Relaxed crystal structures

CaLa2SnO6 (R-3), relaxed in HSE06:
{"group": "R-3", "cell": {"a": 5.951, "c": 14.194}, "sites": [["Ca", "3a", 0, 0, 0], ["La", "6c", 0, 0, 0.2668], ["Sn", "3b", 0, 0, 0.5], ["O", "18f", 0.0356, 0.4107, 0.2529]]}

Ba2LaSbO6 (R-3), relaxed in HSE06:
{"group": "R-3", "cell": {"a": 6.124, "c": 14.814}, "sites": [["Ba", "6c", 0, 0, 0.2521], ["La", "3a", 0, 0, 0], ["Sb", "3b", 0, 0, 0.5], ["O", "18f", 0.0315, 0.4652, 0.2441]]}

La2MgNiO6 (R-3), relaxed in HSE06:
{"group": "R-3", "cell": {"a": 5.461, "c": 13.126}, "sites": [["La", "6c", 0, 0, 0.251], ["Mg", "3a", 0, 0, 0], ["Ni", "3b", 0, 0, 0.5], ["O", "18f", 0.0169, 0.4555, 0.2472]]}

La6UO12 (R-3), relaxed in HSE06:
{"group": "R-3", "cell": {"a": 10.444, "c": 9.974}, "sites": [["La", "18f", 0.0434, 0.2532, 0.6459], ["U", "3a", 0, 0, 0], ["O", "18f", 0.035, 0.2256, 0.4027], ["O", "18f", 0.0389, 0.1873, 0.8933]]}

LaNd3O6 (R-3), relaxed in HSE06:
{"group": "R-3", "cell": {"a": 10.079, "c": 11.924}, "sites": [["La", "3a", 0, 0, 0], ["La", "3b", 0, 0, 0.5], ["Nd", "18f", 0.0367, 0.2647, 0.212], ["O", "18f", 0.0266, 0.223, 0.4044], ["O", "18f", 0.0281, 0.1869, 0.8657]]}

La3SnO6 (R-3), relaxed in HSE06:
{"group": "R-3", "cell": {"a": 10.278, "c": 11.415}, "sites": [["La", "18f", 0.0398, 0.2662, 0.2029], ["Sn", "3a", 0, 0, 0], ["Sn", "3b", 0, 0, 0.5], ["O", "18f", 0.0276, 0.1752, 0.8894], ["O", "18f", 0.0363, 0.2366, 0.4067]]}
